Relaxed structures from a DFT study of gaseous CClBrI2; name: bromochlorodiiodomethane

They can include metastable forms and fragments. An ion may have rearranged or come apart. Learned potentials proposed many of the starting structures.

The neutral form of CClBrI2 (1 Br, 1 C, 1 Cl and 2 I atoms, singlet), relaxed in ωB97X-D3(BJ):
5
pbc="F F F"
C 0.02 -0.06 -0.037
Cl 0.46 -1.758 -0.062
Br 0.078 0.644 -1.827
I 1.386 1.015 1.185
I -1.944 0.159 0.741

The cation of CClBrI2 (1 Br, 1 C, 1 Cl and 2 I atoms, charge +1, doublet), relaxed in ωB97X-D3(BJ):
5
pbc="F F F"
C 0.06 -0.139 -0.162
Cl 0.496 -1.798 -0.119
Br 0.113 0.62 -1.887
I 1.101 1.039 1.294
I -1.769 0.277 0.874

The anion of CClBrI2 (1 Br, 1 C, 1 Cl and 2 I atoms, charge -1, doublet), relaxed in ωB97X-D3(BJ):
5
pbc="F F F"
C 0.147 -0.069 -0.086
Cl 0.572 -1.773 -0.116
Br 0.186 0.652 -1.876
I 1.485 1.012 1.169
I -2.39 0.178 0.909
